Relaxed surfaces of Si3As2I3 (P312)

Miller indices refer to the conventional cell with roughly a = 7.2 Å, c = 22.5 Å. A slab's termination, or an adsorbate's site, needn't be the most stable one. Unless it was free, the lattice is the bulk crystal's, which may come from another functional.

A (0001) slab (8 As, 12 I and 12 Si atoms), relaxed in r2SCAN+rVV10:
32
Lattice="7.2123 0 0 -3.6062 6.2461 0 0 0 33.2874" pbc="T T F"
I 2.442 0.064 6.84
I 5.936 2.083 6.84
I 2.441 4.1 6.84
Si 3.606 2.082 7.574
Si 3.606 2.082 9.912
I 4.768 0.071 10.67
I 1.284 2.081 10.67
I 4.767 4.094 10.67
As -0.01 2.083 14.374
As 3.606 2.082 14.357
As -1.797 5.213 14.374
As 1.807 5.196 14.374
Si 0 0 15.469
Si 3.613 0.005 15.468
Si 1.804 3.115 15.468
Si 5.402 3.126 15.468
Si 0 0 17.818
Si 3.6 0.005 17.819
Si 1.811 3.126 17.819
Si 5.408 3.115 17.819
As 0.01 2.083 18.914
As 3.606 2.082 18.931
As -1.807 5.196 18.914
As 1.797 5.213 18.914
I 2.444 0.071 22.618
I 5.928 2.081 22.618
I 2.446 4.094 22.618
Si 3.606 2.082 23.376
Si 3.606 2.082 25.713
I 4.771 0.064 26.448
I 1.276 2.083 26.448
I 4.772 4.1 26.448

A (0001) slab (16 As, 24 I and 24 Si atoms), relaxed in r2SCAN+rVV10 with the first 32 atoms held:
64
Lattice="7.2123 0 0 -3.6062 6.2461 0 0 0 55.8454" pbc="T T F"
Si 0 0 17.81
Si 3.596 0.006 17.81
Si 1.813 3.129 17.81
Si 5.409 3.111 17.81
As 0.015 2.084 18.892
As 3.606 2.082 18.912
As -1.809 5.191 18.892
As 1.794 5.217 18.892
I 2.445 0.082 22.389
I 5.919 2.076 22.389
I 2.455 4.087 22.389
Si 3.606 2.082 23.132
Si 3.606 2.082 25.455
I 4.772 0.061 26.147
I 1.273 2.083 26.147
I 4.773 4.102 26.147
I 2.44 0.061 29.698
I 5.939 2.083 29.698
I 2.439 4.102 29.698
Si 3.606 2.082 30.391
Si 3.606 2.082 32.714
I 4.767 0.082 33.456
I 1.294 2.076 33.456
I 4.758 4.087 33.456
As 3.606 2.082 36.934
As -0.015 2.084 36.953
As -1.794 5.217 36.953
As 1.809 5.191 36.953
Si 0 0 38.036
Si 3.616 0.006 38.036
Si 1.803 3.111 38.036
Si 5.399 3.129 38.036
I 2.441 0.064 6.827
I 5.937 2.082 6.827
I 2.441 4.1 6.827
Si 3.606 2.082 7.561
Si 3.606 2.082 9.899
I 4.767 0.071 10.656
I 1.284 2.082 10.656
I 4.768 4.093 10.656
As 3.606 2.082 14.347
As -0.007 2.083 14.365
As -1.799 5.211 14.365
As 1.806 5.198 14.365
Si 0 0 15.46
Si 3.609 0.005 15.459
Si 1.806 3.118 15.459
Si 5.403 3.123 15.459
Si 0 0 40.386
Si 3.603 0.005 40.386
Si 1.809 3.123 40.386
Si 5.406 3.118 40.386
As 0.007 2.083 41.481
As 3.606 2.082 41.498
As -1.806 5.198 41.481
As 1.799 5.211 41.481
I 2.445 0.071 45.189
I 5.928 2.082 45.189
I 2.445 4.093 45.189
Si 3.606 2.082 45.947
Si 3.606 2.082 48.284
I 4.771 0.064 49.018
I 1.276 2.082 49.018
I 4.771 4.1 49.018
